Relaxed structures from a DFT study of these cases:
- an O vacancy with added 2 H near the interface of orthorhombic Hf0.5Zr0.5O2(100) on amorphous SiO2
- an O vacancy near the interface of orthorhombic Hf0.5Zr0.5O2(100) on amorphous SiO2

They can include metastable forms and reference structures, such as a clean host or a free molecule. Learned potentials proposed many of the starting structures, and made any amorphous part.

A periodic cell (H2Hf25O173Si37Zr25, charge +4), relaxed in HSE06:
262
Lattice="11.3069 0 0 0.0483 11.343 0 0 0 25.8547" pbc="T T T"
O 9.672 7.97 0.001
O 11.198 10.246 0.031
O 6.738 1.05 0.182
O 2.855 5.979 0.159
O 4.938 7.64 0.225
O 9.305 1.875 0.304
O 0.313 6.75 0.318
O 7.254 8.826 0.265
O 4.883 4.1 0.417
O 2.443 10.901 0.353
Zr 2.424 1.803 0.91
Zr 9.11 4.1 0.92
Hf 1.072 4.931 0.875
Hf 3.543 9.261 0.997
Zr 11.286 8.577 1.162
Zr 4.642 5.825 1.254
Zr 6.827 10.671 1.26
Hf 10.471 0.578 1.408
Hf 5.923 2.758 1.353
Hf 8.225 7.381 1.387
O 4.244 1.596 1.791
O 10.905 3.714 1.842
O 8.789 10.723 1.763
O 6.576 6.191 1.876
O 1.845 8.457 1.893
O 7.696 3.322 2.432
O 2.028 3.399 2.436
O 5.336 10.102 2.429
O 0.927 1.083 2.45
O 9.907 7.922 2.547
O 8.886 5.601 2.593
O 3.253 5.595 2.669
O 4.155 7.94 2.659
O 11.036 10.214 2.696
O 6.495 1.018 2.757
O 5.308 4.006 3.026
O 0.723 6.15 2.953
O 7.491 8.672 2.985
O 9.805 1.615 3.108
O 3.016 10.758 3.061
Zr 4.598 0.508 3.588
Zr 0.266 2.835 3.573
Zr 7.054 5.104 3.616
Zr 2.414 7.322 3.569
Zr 9.26 9.688 3.684
Hf 5.641 8.599 3.943
Hf 7.968 1.81 3.992
Hf 3.434 4.068 3.981
Hf 10.312 6.295 3.978
Hf 1.257 10.876 3.968
O 3.528 1.983 4.505
O 10.367 4.241 4.537
O 5.845 6.542 4.492
O 1.281 8.793 4.541
O 8.134 11.105 4.568
O 0.529 1.278 5.037
O 9.592 8.089 5.043
O 7.327 3.555 5.063
O 2.77 5.813 5.115
O 5.08 10.353 5.063
O 1.689 3.548 5.234
O 8.478 5.825 5.223
O 3.959 8.088 5.289
O 10.724 10.369 5.309
O 6.209 1.298 5.357
O 4.707 4.268 5.717
O 0.191 6.536 5.731
O 6.981 8.839 5.696
O 2.481 11.09 5.743
O 9.197 2.029 5.77
Zr 2.321 1.792 6.245
Zr 9.137 4.084 6.246
Zr 4.601 6.335 6.219
Zr 0.088 8.617 6.237
Zr 6.881 10.891 6.254
Hf 8.146 7.431 6.536
Hf 10.375 0.628 6.59
Hf 5.89 2.892 6.622
Hf 1.383 5.134 6.604
Hf 3.669 9.691 6.597
O 6.439 6.274 7.133
O 10.957 4.026 7.212
O 1.91 8.629 7.213
O 8.676 10.868 7.245
O 4.145 1.791 7.256
O 0.826 1.139 7.607
O 9.882 7.984 7.634
O 7.64 3.47 7.72
O 3.158 5.676 7.68
O 5.433 10.26 7.726
O 8.809 5.704 7.845
O 2.008 3.404 7.935
O 4.279 8.014 7.896
O 11.014 10.222 7.924
O 6.538 1.183 7.997
O 0.783 6.33 8.347
O 9.793 1.819 8.436
O 5.288 4.012 8.421
O 7.54 8.579 8.359
O 3.092 10.868 8.379
Zr 2.515 7.421 8.817
Zr 4.746 0.669 8.919
Zr 0.192 2.906 8.903
Zr 6.957 5.266 8.86
Zr 9.214 9.748 8.891
Hf 10.229 6.453 9.118
Hf 1.238 10.867 9.117
Hf 5.724 8.736 9.249
Hf 7.947 1.985 9.294
Hf 3.473 4.05 9.27
O 5.707 6.685 9.708
O 1.323 8.79 9.82
O 10.505 4.489 9.942
O 8.361 0 10.059
O 0.663 1.24 10.114
O 3.618 1.994 10.059
O 2.756 5.803 10.225
O 9.748 8.165 10.231
O 7.344 3.753 10.395
O 8.456 6.024 10.374
O 5.039 10.478 10.416
O 6.269 1.473 10.619
O 1.662 3.505 10.587
O 3.833 8.221 10.626
O 10.802 10.387 10.575
O 7.08 9.072 10.889
O 2.304 10.902 11.02
O 9.219 2.31 11.109
O 4.7 4.356 11.054
O 0.193 6.703 11.156
Zr 4.501 6.405 11.433
Zr 0.211 8.696 11.445
Zr 2.204 1.565 11.474
Zr 9.057 4.358 11.483
Hf 9.941 0.544 11.663
Hf 1.24 5.144 11.686
Zr 6.823 11.049 11.685
Hf 8.211 7.622 11.756
Hf 5.962 3.083 12.045
Hf 3.675 9.764 11.995
O 6.431 6.411 12.131
O 10.891 4.041 12.533
O 0.293 1.516 12.615
O 2.816 5.968 12.738
O 9.761 8.638 12.679
O 8.461 11.29 12.678
O 3.404 0.678 12.979
O 8.866 5.923 12.993
O 6.036 1.294 13.083
O 1.972 9.154 13.136
O 7.51 3.901 13.169
O 4.633 7.702 13.188
O 5.244 10.364 13.179
O 1.896 3.325 13.266
Si 0.283 2.9 13.427
O 4.487 3.318 13.466
O 7.303 8.335 13.463
O 10.813 10.69 13.51
Si 6.145 7.263 13.56
Si 4.812 0.514 13.813
O 0.801 5.822 13.898
Si 7.885 5.22 14.133
Si 10.067 9.323 14.105
H 11.26 11.233 14.194
Si 2.375 6.123 14.313
Si 3.196 3.472 14.368
H 11.321 5.953 14.431
O 6.552 6.065 14.599
O 11.326 8.426 14.626
Si 1.597 8.796 14.73
O 10.996 2.775 14.866
O 3.045 4.913 15.091
O 2.478 7.493 15.1
O 8.99 9.528 15.241
O 4.751 0.707 15.415
O 2.845 2.349 15.458
O 8.767 5.011 15.457
O 0.217 0.399 15.867
O 1.74 9.781 15.999
Si 10.934 1.865 16.21
Si 4.081 1.853 16.405
O 4.992 3.197 16.545
O 9.526 7.317 16.51
O 9.394 1.66 16.584
Si 9.213 8.889 16.739
Si 9.365 5.74 16.802
Si 0.602 10.527 16.932
O 10.766 4.995 17.115
O 10.592 9.618 17.221
O 0.471 2.622 17.339
O 7.417 3.118 17.343
O 7.868 9.129 17.593
Si 5.961 3.621 17.793
O 3.627 1.386 17.873
Si 8.598 2.196 17.897
O 8.529 5.542 18.125
Si 11.03 3.789 18.197
O 6.014 5.188 18.218
O 1.062 11.168 18.33
O 8.006 0.95 18.711
O 9.664 3.092 18.734
O 5.493 2.732 19.043
Si 7.277 5.801 19.087
Si 7.126 8.904 19.054
O 5.509 9.039 19.252
Si 4.208 1.812 19.36
O 0.649 4.261 19.385
O 7.357 7.362 19.428
O 1.255 6.834 19.665
Si 0.407 10.884 19.823
O 10.171 11.286 19.776
Si 8.54 0.078 19.971
O 0.545 9.304 19.967
O 7.86 9.978 20.013
O 4.672 0.482 20.111
O 3.249 2.619 20.393
Si 1.167 5.389 20.391
O 3.069 8.657 20.366
O 7.439 4.993 20.457
Si 1.529 8.179 20.529
Si 4.663 8.737 20.63
O 2.65 5.071 20.901
O 1.061 0.325 21.039
O 8.241 0.901 21.304
O 5.082 4.252 21.257
Si 3.55 3.861 21.43
O 5.168 7.387 21.37
Si 4.701 0.118 21.696
Si 6.578 4.54 21.745
O 0.191 5.482 21.679
O 4.997 9.881 21.722
O 1.035 7.922 22.054
O 7.257 3.198 22.302
O 3.297 0.447 22.376
O 5.861 0.95 22.442
Si 7.336 1.6 22.416
Si 1.705 0.592 22.497
Si 0.431 6.614 22.814
O 6.482 5.709 22.863
Si 5.463 6.968 22.905
O 3.308 3.644 23.02
O 1.357 2.057 23.103
O 1.244 10.877 23.637
O 4.091 6.644 23.682
O 10.382 6.761 23.674
O 8.111 1.329 23.816
O 6.178 8.171 23.752
O 1.589 6.219 23.858
Si 2.449 2.792 24.087
Si 2.814 6.912 24.654
O 3.272 1.705 24.947
O 2.647 8.439 25.171
Si 5.887 8.654 25.24
Si 1.141 11.074 25.22
Si 7.934 1.875 25.288
Si 10.17 6.428 25.253
O 1.828 3.534 25.455
O 10.659 4.772 25.499
O 7.44 3.377 25.65
O 5.215 10.078 25.64
O 0.589 1.19 25.771
O 8.633 5.882 25.832

A periodic cell (H2Hf25O173Si37Zr25, charge +4), relaxed in HSE06:
262
Lattice="11.3069 0 0 0.0483 11.343 0 0 0 25.8547" pbc="T T T"
O 9.673 7.982 0.016
O 11.195 10.265 0.052
O 6.738 1.064 0.179
O 2.861 6.001 0.159
O 4.936 7.653 0.228
O 9.303 1.883 0.305
O 0.317 6.765 0.33
O 7.251 8.838 0.277
O 4.877 4.112 0.434
O 2.447 10.919 0.381
Zr 2.429 1.824 0.927
Zr 9.113 4.112 0.934
Hf 1.078 4.951 0.894
Hf 3.539 9.267 1.009
Zr 11.284 8.59 1.176
Zr 4.637 5.842 1.261
Zr 6.823 10.691 1.266
Hf 10.467 0.592 1.424
Hf 5.923 2.77 1.363
Hf 8.222 7.391 1.398
O 4.245 1.605 1.81
O 8.784 10.729 1.773
O 10.908 3.72 1.855
O 6.573 6.197 1.886
O 1.844 8.465 1.911
O 7.695 3.332 2.446
O 5.345 10.11 2.449
O 0.926 1.091 2.473
O 2.028 3.406 2.453
O 8.883 5.609 2.604
O 9.907 7.93 2.561
O 3.245 5.599 2.675
O 4.155 7.943 2.669
O 11.036 10.222 2.699
O 6.495 1.031 2.752
O 5.305 4.008 3.045
O 0.719 6.154 2.966
O 7.49 8.658 3.005
O 9.8 1.622 3.121
O 3.02 10.758 3.082
Zr 4.603 0.516 3.6
Zr 0.266 2.844 3.584
Zr 7.048 5.111 3.628
Zr 2.413 7.325 3.583
Zr 9.256 9.695 3.691
Hf 7.961 1.816 3.998
Hf 3.43 4.072 3.993
Hf 10.306 6.299 3.992
Hf 5.64 8.598 3.958
Hf 1.258 10.88 3.975
O 3.515 1.983 4.516
O 5.834 6.54 4.51
O 10.36 4.244 4.551
O 1.275 8.795 4.553
O 8.103 11.104 4.558
O 0.527 1.282 5.054
O 7.319 3.558 5.078
O 2.762 5.814 5.128
O 9.581 8.092 5.061
O 5.068 10.352 5.08
O 1.681 3.55 5.244
O 8.47 5.825 5.235
O 6.184 1.304 5.342
O 3.952 8.087 5.305
O 10.706 10.378 5.279
O 4.692 4.266 5.736
O 0.18 6.533 5.745
O 6.968 8.834 5.713
O 9.185 2.027 5.779
O 2.467 11.084 5.772
Zr 4.586 6.333 6.242
Zr 0.073 8.626 6.234
Zr 6.855 10.898 6.248
Zr 2.321 1.795 6.257
Zr 9.128 4.08 6.257
Hf 8.129 7.42 6.55
Hf 10.391 0.632 6.574
Hf 5.886 2.891 6.629
Hf 1.368 5.13 6.618
Hf 3.661 9.681 6.619
O 10.946 3.997 7.228
O 6.428 6.26 7.153
O 1.901 8.617 7.225
O 8.676 10.864 7.199
O 4.144 1.773 7.263
O 0.829 1.136 7.628
O 7.636 3.459 7.736
O 3.14 5.669 7.697
O 9.87 7.975 7.659
O 5.428 10.256 7.746
O 11.041 10.207 7.834
O 2 3.392 7.941
O 8.796 5.69 7.859
O 4.261 8.006 7.923
O 6.539 1.179 7.97
O 5.277 3.994 8.437
O 0.755 6.303 8.36
O 7.516 8.567 8.372
O 3.096 10.847 8.426
O 9.793 1.768 8.46
Zr 2.477 7.424 8.841
Zr 9.197 9.766 8.813
Zr 4.761 0.669 8.923
Zr 0.191 2.878 8.915
Zr 6.948 5.244 8.881
Hf 10.205 6.42 9.147
Hf 1.23 10.826 9.105
Hf 7.939 1.951 9.301
Hf 3.453 4.05 9.279
Hf 5.721 8.713 9.27
O 5.688 6.664 9.728
O 1.271 8.778 9.825
O 10.465 4.439 9.946
O 3.589 1.974 10.043
O 8.274 11.286 9.986
O 0.669 1.193 10.148
O 2.728 5.799 10.239
O 9.617 8.172 10.252
O 10.677 10.407 10.335
O 7.335 3.718 10.411
O 8.435 5.983 10.405
O 5.038 10.48 10.448
O 6.231 1.457 10.604
O 1.639 3.498 10.597
O 3.809 8.219 10.646
O 6.997 9.01 10.974
O 9.204 2.235 11.144
O 4.661 4.344 11.065
O 0.13 6.671 11.105
O 2.255 10.82 11.141
Zr 11.25 8.732 11.342
Zr 4.467 6.395 11.439
Zr 2.232 1.545 11.487
Zr 9.044 4.3 11.511
Hf 10.077 0.499 11.645
Hf 1.199 5.155 11.689
Zr 6.911 11.031 11.676
Hf 8.16 7.552 11.836
Hf 5.952 3.056 12.036
Hf 3.806 9.788 11.985
O 6.375 6.368 12.171
O 10.901 4.004 12.556
O 8.61 11.125 12.617
O 0.337 1.466 12.653
O 2.744 6.051 12.745
O 9.814 8.232 12.841
O 3.551 0.724 12.903
O 11.099 10.258 12.938
O 8.792 5.815 12.999
O 6.171 1.282 13.096
O 7.466 3.824 13.2
O 4.608 7.734 13.185
O 5.349 10.368 13.196
O 1.919 3.307 13.26
Si 0.311 2.862 13.441
O 4.512 3.289 13.475
H 1.623 10.284 13.504
Si 6.092 7.221 13.605
O 7.285 8.253 13.555
Si 4.92 0.525 13.804
O 2.334 9.655 13.756
O 0.778 5.843 13.979
Si 10.282 9.273 14.003
Si 7.812 5.152 14.155
Si 2.36 6.134 14.341
Si 3.214 3.458 14.364
H 0.059 5.752 14.61
O 6.46 5.983 14.615
O 0.233 8.53 14.734
O 11.043 2.722 14.88
O 3.064 4.907 15.064
Si 1.753 8.842 15.137
O 9.213 9.636 15.131
O 2.587 7.474 15.172
O 4.793 0.711 15.402
O 2.866 2.334 15.454
O 8.712 5.013 15.475
O 0.328 0.335 15.958
Si 11.017 1.803 16.224
Si 4.112 1.85 16.394
O 9.49 7.37 16.422
O 5.02 3.198 16.513
O 1.792 9.643 16.511
O 9.468 1.607 16.591
Si 9.207 8.961 16.645
Si 9.363 5.794 16.764
O 10.783 5.049 17.025
Si 0.555 10.541 17.126
O 0.515 2.668 17.312
O 7.454 3.107 17.282
O 10.512 9.658 17.332
O 7.806 9.185 17.439
Si 6.006 3.625 17.746
O 3.67 1.393 17.869
Si 8.645 2.205 17.856
Si 11.051 3.847 18.126
O 6.068 5.197 18.139
O 8.595 5.589 18.129
O 0.938 11.297 18.483
O 8.029 0.989 18.692
O 9.692 3.142 18.671
Si 7.075 8.95 18.919
O 5.524 2.775 19.018
Si 7.294 5.84 19.032
O 5.462 9.082 19.187
O 0.638 4.361 19.324
O 7.314 7.413 19.295
Si 4.239 1.857 19.352
O 1.272 6.907 19.683
O 7.802 9.996 19.906
Si 8.459 0.099 19.972
Si 0.328 10.94 19.958
O 10.089 11.291 19.953
O 4.715 0.55 20.134
O 0.532 9.363 20.057
O 3.266 2.663 20.372
O 7.426 5.077 20.431
Si 1.15 5.448 20.375
O 3.07 8.735 20.394
Si 1.539 8.237 20.572
Si 4.673 8.802 20.606
O 2.615 5.094 20.912
O 0.984 0.409 21.138
O 5.064 4.333 21.222
O 8.063 0.9 21.288
O 5.178 7.452 21.349
Si 3.546 3.901 21.42
Si 4.694 0.17 21.714
Si 6.562 4.608 21.712
O 0.168 5.531 21.661
O 5.042 9.94 21.698
O 1.065 7.943 22.097
O 7.225 3.257 22.268
O 3.269 0.45 22.368
Si 7.263 1.662 22.428
O 5.781 1.038 22.53
Si 1.692 0.632 22.557
O 6.47 5.764 22.845
Si 0.433 6.629 22.823
Si 5.454 7.024 22.887
O 3.334 3.661 23.016
O 1.369 2.097 23.166
O 4.076 6.697 23.66
O 10.386 6.774 23.689
O 1.249 10.897 23.679
O 8.095 1.401 23.8
O 6.169 8.215 23.752
O 1.585 6.213 23.869
Si 2.487 2.831 24.112
Si 2.808 6.933 24.652
O 3.302 1.737 24.972
O 2.634 8.456 25.184
Si 5.884 8.673 25.248
Si 7.93 1.899 25.29
Si 10.175 6.44 25.266
Si 1.143 11.091 25.257
O 1.855 3.562 25.482
O 10.665 4.785 25.519
O 7.437 3.397 25.672
O 5.211 10.094 25.66
O 0.594 1.21 25.801
O 8.637 5.892 25.843

A periodic cell (H2Hf25O173Si37Zr25, charge +3, net moment 1 μB), relaxed in HSE06:
262
Lattice="11.3069 0 0 0.0483 11.343 0 0 0 25.8547" pbc="T T T"
O 9.681 7.97 0.018
O 2.87 5.994 0.147
O 11.196 10.252 0.061
O 6.741 1.055 0.187
O 4.947 7.646 0.229
O 9.308 1.871 0.294
O 0.334 6.763 0.319
O 7.261 8.834 0.275
O 4.888 4.11 0.427
O 2.45 10.912 0.384
Zr 2.425 1.817 0.941
Zr 9.118 4.104 0.939
Hf 1.089 4.954 0.92
Hf 3.549 9.267 1.023
Zr 11.289 8.578 1.187
Zr 4.642 5.835 1.267
Zr 6.828 10.681 1.277
Hf 10.465 0.586 1.431
Hf 5.921 2.764 1.366
Hf 8.225 7.381 1.399
O 4.246 1.601 1.81
O 8.787 10.728 1.774
O 10.912 3.705 1.853
O 6.579 6.19 1.882
O 1.853 8.453 1.901
O 7.694 3.319 2.443
O 5.337 10.094 2.439
O 0.928 1.08 2.47
O 2.026 3.392 2.458
O 8.886 5.599 2.599
O 9.907 7.92 2.563
O 3.227 5.582 2.657
O 4.159 7.923 2.663
O 11.034 10.215 2.699
O 6.49 1.017 2.761
O 0.715 6.145 2.949
O 5.304 4.013 3.033
O 7.492 8.662 2.993
O 9.798 1.617 3.119
O 3.021 10.747 3.067
Zr 4.6 0.503 3.608
Zr 0.264 2.835 3.596
Zr 7.054 5.103 3.634
Zr 2.42 7.317 3.589
Zr 9.261 9.687 3.701
Hf 7.959 1.807 4.01
Hf 3.434 4.065 3.997
Hf 10.308 6.291 3.998
Hf 5.646 8.587 3.959
Hf 1.258 10.872 3.976
O 3.525 1.978 4.51
O 10.361 4.239 4.543
O 5.838 6.53 4.497
O 1.269 8.787 4.529
O 8.115 11.098 4.563
O 0.526 1.272 5.042
O 7.316 3.552 5.073
O 2.768 5.805 5.115
O 9.585 8.085 5.061
O 5.075 10.342 5.071
O 1.688 3.54 5.24
O 8.477 5.82 5.232
O 3.956 8.076 5.284
O 10.714 10.37 5.278
O 6.199 1.289 5.359
O 4.698 4.255 5.729
O 0.191 6.527 5.729
O 6.974 8.823 5.702
O 9.187 2.026 5.772
O 2.476 11.078 5.751
Zr 4.593 6.328 6.247
Zr 0.081 8.62 6.239
Zr 2.322 1.786 6.263
Zr 9.126 4.078 6.269
Zr 6.868 10.882 6.269
Hf 10.378 0.624 6.581
Hf 5.881 2.879 6.645
Hf 1.371 5.123 6.619
Hf 8.139 7.418 6.566
Hf 3.667 9.672 6.61
O 6.441 6.246 7.134
O 10.951 3.99 7.204
O 1.921 8.587 7.172
O 8.677 10.858 7.216
O 4.141 1.765 7.261
O 0.821 1.133 7.602
O 7.64 3.448 7.732
O 3.147 5.655 7.68
O 9.891 7.97 7.656
O 5.43 10.242 7.734
O 11.038 10.208 7.829
O 1.996 3.385 7.938
O 8.808 5.693 7.861
O 4.276 7.986 7.887
O 6.531 1.168 7.998
O 0.766 6.289 8.343
O 5.279 3.989 8.427
O 7.532 8.563 8.357
O 3.09 10.839 8.396
O 9.785 1.776 8.453
Zr 2.486 7.419 8.829
Zr 4.75 0.642 8.946
Zr 0.178 2.889 8.919
Zr 6.97 5.234 8.879
Zr 9.225 9.746 8.858
Hf 1.222 10.843 9.092
Hf 10.229 6.45 9.172
Hf 7.939 1.942 9.328
Hf 3.457 4.03 9.274
Hf 5.722 8.703 9.266
O 5.71 6.64 9.697
O 1.266 8.792 9.723
O 10.442 4.434 9.924
O 3.584 1.968 10.041
O 8.326 11.297 10.026
O 0.677 1.218 10.106
O 2.749 5.789 10.223
O 9.659 8.18 10.258
O 7.326 3.719 10.414
O 8.448 5.994 10.406
O 5.004 10.436 10.421
O 10.724 10.412 10.357
O 6.226 1.436 10.628
O 1.634 3.515 10.6
O 3.85 8.174 10.559
O 7.029 9.014 10.935
O 4.676 4.327 11.048
O 0.154 6.673 11.062
O 2.236 10.829 11.127
O 9.197 2.256 11.153
Zr 4.496 6.375 11.411
Zr 0.133 8.783 11.412
Zr 2.191 1.558 11.483
Zr 9.047 4.309 11.505
Hf 9.997 0.466 11.653
Hf 1.235 5.195 11.691
Zr 6.822 11 11.698
Hf 8.24 7.587 11.816
Hf 3.644 9.649 11.987
Hf 5.937 3.062 12.067
O 6.408 6.411 12.139
O 0.297 1.518 12.597
O 10.895 4.062 12.56
O 8.508 11.165 12.644
O 2.841 5.971 12.758
O 9.906 8.222 12.853
O 11.021 10.347 12.949
O 3.42 0.864 13.007
O 8.802 5.845 13.005
O 6.077 1.295 13.119
O 4.615 7.76 13.129
O 5.213 10.397 13.142
O 7.452 3.858 13.209
O 1.895 3.348 13.273
Si 0.291 2.893 13.417
O 4.51 3.403 13.508
Si 6.114 7.282 13.548
O 7.296 8.329 13.5
Si 4.817 0.532 13.802
O 0.798 5.97 13.879
Si 10.309 9.31 14.001
Si 7.805 5.193 14.148
O 2.574 9.901 14.099
H 2.316 10.834 14.142
Si 2.374 6.198 14.318
Si 3.187 3.519 14.371
H 11.309 6.186 14.368
O 6.474 6.065 14.591
O 0.296 8.638 14.739
O 11.035 2.695 14.858
O 2.976 4.95 15.107
O 2.605 7.539 15.145
O 9.213 9.613 15.128
Si 1.8 8.93 15.217
O 4.735 0.695 15.415
O 2.864 2.389 15.471
O 8.68 5.022 15.484
O 0.357 0.313 15.967
Si 11.042 1.79 16.203
Si 4.098 1.864 16.395
O 9.514 7.36 16.427
O 5.051 3.178 16.528
O 9.497 1.587 16.589
Si 9.188 8.947 16.636
O 1.744 9.596 16.671
Si 9.368 5.781 16.762
O 10.781 5.031 17.03
Si 0.503 10.543 17.176
O 0.538 2.666 17.287
O 7.482 3.072 17.317
O 7.773 9.142 17.421
O 10.444 9.685 17.366
Si 6.03 3.59 17.764
O 3.65 1.415 17.877
Si 8.686 2.172 17.863
Si 11.074 3.832 18.116
O 8.609 5.582 18.138
O 6.085 5.163 18.155
O 0.764 0.032 18.51
O 8.099 0.935 18.688
O 9.729 3.11 18.681
Si 7.054 8.919 18.903
O 5.539 2.743 19.038
Si 7.307 5.817 19.04
O 5.443 9.053 19.177
O 0.661 4.346 19.317
O 7.302 7.389 19.301
Si 4.232 1.851 19.359
O 1.28 6.894 19.678
O 7.768 9.966 19.895
Si 8.438 0.058 19.999
O 0.585 9.37 20.004
Si 0.302 10.939 19.997
O 4.684 0.532 20.137
O 10.055 11.202 20.122
O 3.275 2.664 20.39
O 7.444 5.06 20.444
Si 1.158 5.436 20.372
O 3.082 8.706 20.423
Si 1.544 8.227 20.563
Si 4.684 8.786 20.613
O 2.621 5.092 20.923
O 0.984 0.41 21.156
O 5.07 4.341 21.23
O 7.978 0.89 21.272
Si 3.553 3.902 21.436
O 5.203 7.442 21.355
Si 4.68 0.156 21.719
Si 6.569 4.605 21.723
O 0.172 5.524 21.654
O 5.061 9.933 21.693
O 1.023 7.954 22.075
O 7.216 3.25 22.288
O 3.258 0.41 22.383
Si 7.229 1.655 22.441
O 5.74 1.048 22.546
Si 1.688 0.625 22.577
Si 0.43 6.629 22.816
O 6.489 5.761 22.855
Si 5.469 7.02 22.896
O 3.341 3.66 23.03
O 1.379 2.096 23.177
O 4.09 6.691 23.658
O 10.386 6.757 23.688
O 1.233 10.89 23.69
O 8.076 1.379 23.8
O 1.6 6.231 23.845
O 6.18 8.215 23.756
Si 2.494 2.829 24.13
Si 2.819 6.935 24.651
O 3.307 1.73 24.981
O 2.655 8.458 25.178
Si 7.93 1.888 25.293
Si 10.185 6.43 25.271
Si 5.891 8.669 25.254
Si 1.141 11.081 25.27
O 1.861 3.558 25.496
O 10.677 4.781 25.53
O 7.442 3.388 25.667
O 5.218 10.09 25.659
O 0.594 1.202 25.803
O 8.644 5.881 25.841
